Relaxed structures: Im-3m Cs(111) on P6/mmm ZrB2(0001)

1 cell of Cs(111) on 7 of ZrB2(0001), with [1-10] along [5-4-10]; the film is strained by −3.9% and −3.9% in the plane and +4.4% along its normal. The learned potential PET-MAD placed the film on the substrate, for up to three pairs of terminations. DFT then relaxed up to 6 Å on each side of the interface, with the rest of the substrate held and the rest of the film rigid, and the same atoms of each slab alone.

The interface (B56Cs7Zr28), relaxed in r2SCAN+rVV10:
91
Lattice="-1.5823 8.2218 0 -6.3291 -5.4812 0 0 0 40.32" pbc="T T F"
Zr -4.75 -2.74 7.245
Zr -6.332 0 7.245
Zr -3.167 0 7.245
Zr -0.003 0 7.245
Zr -4.75 2.741 7.245
Zr -1.585 2.741 7.245
Zr -3.167 5.482 7.245
B -6.331 -3.657 8.949
B -6.331 -1.829 8.949
B -3.166 -1.829 8.949
B -4.749 -0.916 8.949
B -1.584 -0.916 8.949
B -4.748 0.912 8.949
B -1.584 0.912 8.949
B -6.331 1.824 8.949
B -3.167 1.824 8.949
B -6.331 3.652 8.949
B -3.166 3.652 8.949
B -4.749 4.565 8.949
B -1.584 4.565 8.949
B -1.584 6.393 8.949
Zr -4.748 -2.742 10.758
Zr -6.331 -0.001 10.758
Zr -3.166 -0.001 10.758
Zr -0.002 -0.001 10.758
Zr -4.748 2.74 10.758
Zr -1.584 2.74 10.758
Zr -3.166 5.48 10.758
B -6.329 -3.654 12.514
B -6.329 -1.827 12.514
B -3.165 -1.827 12.514
B -4.747 -0.914 12.514
B -1.582 -0.913 12.514
B -4.747 0.913 12.514
B -1.582 0.913 12.514
B -6.329 1.827 12.514
B -3.165 1.827 12.514
B -6.329 3.654 12.514
B -3.165 3.654 12.514
B -4.747 4.568 12.514
B -1.582 4.568 12.514
B -1.582 6.395 12.514
Zr -4.747 -2.741 14.288
Zr -6.329 0 14.288
Zr -3.165 0 14.288
Zr 0 0 14.288
Zr -4.747 2.741 14.288
Zr -1.582 2.741 14.288
Zr -3.165 5.481 14.288
B -6.33 -3.656 16.06
B -6.33 -1.822 16.06
B -3.165 -1.823 16.059
B -4.747 -0.912 16.062
B -1.583 -0.913 16.058
B -4.748 0.916 16.062
B -1.585 0.915 16.058
B -6.328 1.824 16.062
B -3.166 1.824 16.062
B -6.329 3.654 16.058
B -3.166 3.654 16.061
B -4.747 4.565 16.058
B -1.58 4.566 16.059
B -1.58 6.396 16.061
Zr -6.326 -5.479 17.835
Zr -4.749 -2.74 17.826
Zr -1.582 2.741 17.835
Zr -3.167 5.48 17.822
Zr -6.331 0 17.86
Zr -3.168 -0.001 17.855
Zr -4.745 2.742 17.853
B -6.328 -3.647 19.543
B -6.324 -1.845 19.507
B -3.168 -1.841 19.53
B -1.571 -0.919 19.495
B -1.576 0.916 19.501
B -6.339 3.654 19.503
B -3.158 3.654 19.538
B -4.746 4.586 19.493
B -1.6 4.572 19.501
B -1.593 6.394 19.542
B -4.746 -0.917 19.561
B -4.748 0.911 19.592
B -6.333 1.835 19.56
B -3.163 1.837 19.561
Cs -2.587 -0.097 22.237
Cs -6.712 -0.574 22.324
Cs -5.032 3.383 22.312
Cs -1.792 0.961 26.511
Cs -6.529 0.055 28.417
Cs -4.954 4.618 30.216
Cs -1.785 0.977 32.027

The strained slab of Im-3m Cs(111) alone (Cs7), relaxed in r2SCAN+rVV10:
7
Lattice="-1.5823 8.2218 0 -6.3291 -5.4812 0 0 0 24" pbc="T T F"
Cs -1.737 0.628 6.527
Cs -6.492 -0.318 8.324
Cs -4.905 4.235 10.091
Cs -1.738 0.544 11.956
Cs -6.475 -0.362 13.862
Cs -4.9 4.201 15.661
Cs -1.731 0.56 17.473

The interface (B56Cs7Zr28), relaxed in r2SCAN+rVV10:
91
Lattice="-1.5823 8.2218 0 -6.3291 -5.4812 0 0 0 40.32" pbc="T T F"
B -6.327 -3.656 6.656
B -6.33 -1.83 6.656
B -3.165 -1.83 6.656
B -4.745 -0.916 6.656
B -1.58 -0.916 6.656
B -4.747 0.911 6.656
B -1.583 0.911 6.656
B -6.327 1.825 6.656
B -3.162 1.825 6.656
B -6.33 3.652 6.656
B -3.165 3.652 6.656
B -4.745 4.565 6.656
B -1.58 4.566 6.656
B -1.583 6.392 6.656
Zr -4.747 -2.743 8.29
Zr -6.33 -0.002 8.29
Zr -3.165 -0.002 8.29
Zr -4.747 2.739 8.29
Zr -1.583 2.739 8.29
Zr -3.165 5.479 8.29
Zr -1.583 8.22 8.29
B -6.329 -3.655 10.079
B -6.329 -1.828 10.078
B -3.165 -1.828 10.078
B -4.747 -0.915 10.079
B -1.582 -0.915 10.079
B -4.747 0.913 10.078
B -1.582 0.913 10.078
B -6.329 1.826 10.079
B -3.165 1.826 10.079
B -6.329 3.653 10.078
B -3.165 3.653 10.078
B -4.747 4.566 10.079
B -1.582 4.566 10.079
B -1.582 6.394 10.078
Zr -4.747 -2.741 11.843
Zr -6.329 0 11.843
Zr -3.165 0 11.843
Zr 0 0 11.843
Zr -4.747 2.741 11.843
Zr -1.582 2.741 11.843
Zr -3.165 5.481 11.843
B -6.329 -3.654 13.616
B -6.329 -1.827 13.616
B -3.165 -1.827 13.616
B -4.747 -0.914 13.616
B -1.582 -0.913 13.616
B -4.747 0.913 13.616
B -1.582 0.913 13.616
B -6.329 1.827 13.616
B -3.165 1.827 13.616
B -6.329 3.654 13.616
B -3.165 3.654 13.616
B -4.747 4.568 13.616
B -1.582 4.568 13.616
B -1.582 6.395 13.616
Zr -6.328 -5.481 15.389
Zr -4.747 -2.742 15.389
Zr -6.33 0 15.388
Zr -3.164 0 15.386
Zr -4.748 2.741 15.389
Zr -1.582 2.741 15.389
Zr -3.164 5.481 15.389
B -6.329 -3.657 17.168
B -6.329 -1.825 17.166
B -3.162 -1.828 17.158
B -4.75 -0.918 17.157
B -1.581 -0.918 17.16
B -4.747 0.918 17.157
B -1.578 0.917 17.161
B -6.332 1.827 17.165
B -3.166 1.827 17.159
B -6.328 3.657 17.169
B -3.163 3.657 17.166
B -4.749 4.563 17.166
B -1.584 4.564 17.168
B -1.581 6.397 17.166
Zr -3.166 -0.002 18.832
Zr -4.745 -2.728 18.873
Zr -6.323 0.005 18.867
Zr -0.004 -0.003 18.876
Zr -4.743 2.737 18.869
Zr -1.584 2.734 18.873
Zr -3.169 5.48 18.872
Cs -2.977 0.061 22.388
Cs -1.264 4.73 22.641
Cs -6.054 3.766 22.738
Cs -3.028 -0.029 26.642
Cs -1.437 4.546 28.548
Cs -6.19 3.628 30.347
Cs -3.021 -0.013 32.159
